Relaxed crystal structures

Rh3Zn2P (P4132), relaxed in r2SCAN:
{"group": "P4_132", "cell": {"a": 6.984}, "sites": [["Rh", "12d", 0.125, 0.1846, 0.4346], ["Zn", "8c", 0.0603, 0.0603, 0.0603], ["P", "4a", 0.375, 0.375, 0.375]]}

Na2Pt3P (R-3m), relaxed in r2SCAN:
{"group": "R-3m", "cell": {"a": 5.475, "c": 11.298}, "sites": [["Pt", "9d", 0.5, 0, 0.5], ["Na", "6c", 0, 0, 0.3801], ["P", "3a", 0, 0, 0]]}

Li2Pt3P (R-3m), relaxed in r2SCAN:
{"group": "R-3m", "cell": {"a": 5.404, "c": 10.781}, "sites": [["Pt", "9d", 0.5, 0, 0.5], ["Li", "6c", 0, 0, 0.3776], ["P", "3a", 0, 0, 0]]}

Li2Pt3P (P4332), relaxed in r2SCAN:
{"group": "P4_332", "cell": {"a": 7.119}, "sites": [["Li", "8c", 0.4571, 0.4571, 0.4571], ["Pt", "12d", 0.125, 0.6701, 0.5799], ["P", "4a", 0.125, 0.125, 0.125]]}

Pt3Ag2P (P4332), relaxed in PBEsol:
{"group": "P4_332", "cell": {"a": 7.193}, "sites": [["Ag", "8c", 0.4574, 0.4574, 0.4574], ["Pt", "12d", 0.125, 0.6775, 0.5725], ["P", "4a", 0.125, 0.125, 0.125]]}

Na2Pt3P (P4332), relaxed in r2SCAN:
{"group": "P4_332", "cell": {"a": 7.292}, "sites": [["Na", "8c", 0.4666, 0.4666, 0.4666], ["Pt", "12d", 0.125, 0.6671, 0.5829], ["P", "4a", 0.125, 0.125, 0.125]]}

Ru2PS3 (P21), relaxed in PBEsol:
{"group": "P2_1", "cell": {"a": 5.593, "b": 5.577, "c": 5.64, "beta": 90.3}, "sites": [["Ru", "2a", -0.0097, -0.0165, 0.7505], ["Ru", "2a", 0.5133, 0.5, 0.7443], ["P", "2a", 0.3994, 0.3879, 0.1215], ["S", "2a", 0.6207, 0.6077, 0.3501], ["S", "2a", 0.121, 0.6004, 0.6336], ["S", "2a", 0.8928, 0.374, 0.8646]]}

Rh3Cd2P (P4132), relaxed in r2SCAN:
{"group": "P4_132", "cell": {"a": 7.186}, "sites": [["Rh", "12d", 0.125, 0.1861, 0.4361], ["Cd", "8c", 0.0498, 0.0498, 0.0498], ["P", "4a", 0.375, 0.375, 0.375]]}

Ir3Cd2P (P4132), relaxed in r2SCAN:
{"group": "P4_132", "cell": {"a": 7.229}, "sites": [["Ir", "12d", 0.125, 0.1814, 0.4314], ["Cd", "8c", 0.0459, 0.0459, 0.0459], ["P", "4a", 0.375, 0.375, 0.375]]}

Ru3As2P (Pnma), relaxed in PBEsol:
{"group": "Pnma", "cell": {"a": 5.577, "b": 10.014, "c": 6.174}, "sites": [["Ru", "4c", 0.0063, 0.75, 0.21], ["Ru", "8d", 0.0019, 0.1048, 0.1998], ["As", "8d", 0.1945, 0.0782, 0.5784], ["P", "4c", 0.1944, 0.75, 0.5585]]}

Rh3In2P (P4132), relaxed in PBEsol:
{"group": "P4_132", "cell": {"a": 7.195}, "sites": [["Rh", "12d", 0.125, 0.1856, 0.4356], ["In", "8c", 0.0449, 0.0449, 0.0449], ["P", "4a", 0.375, 0.375, 0.375]]}

Na2Pd3P (P4332), relaxed in r2SCAN:
{"group": "P4_332", "cell": {"a": 7.32}, "sites": [["Na", "8c", 0.4617, 0.4617, 0.4617], ["Pd", "12d", 0.125, 0.6764, 0.5736], ["P", "4a", 0.125, 0.125, 0.125]]}

Rh3Hg2P (P4132), relaxed in PBEsol:
{"group": "P4_132", "cell": {"a": 7.19}, "sites": [["Rh", "12d", 0.125, 0.1883, 0.4383], ["Hg", "8c", 0.0491, 0.0491, 0.0491], ["P", "4a", 0.375, 0.375, 0.375]]}

Pt3Cd2P (P4132), relaxed in r2SCAN:
{"group": "P4_132", "cell": {"a": 7.334}, "sites": [["Pt", "12d", 0.125, 0.1734, 0.4234], ["Cd", "8c", 0.0377, 0.0377, 0.0377], ["P", "4a", 0.375, 0.375, 0.375]]}
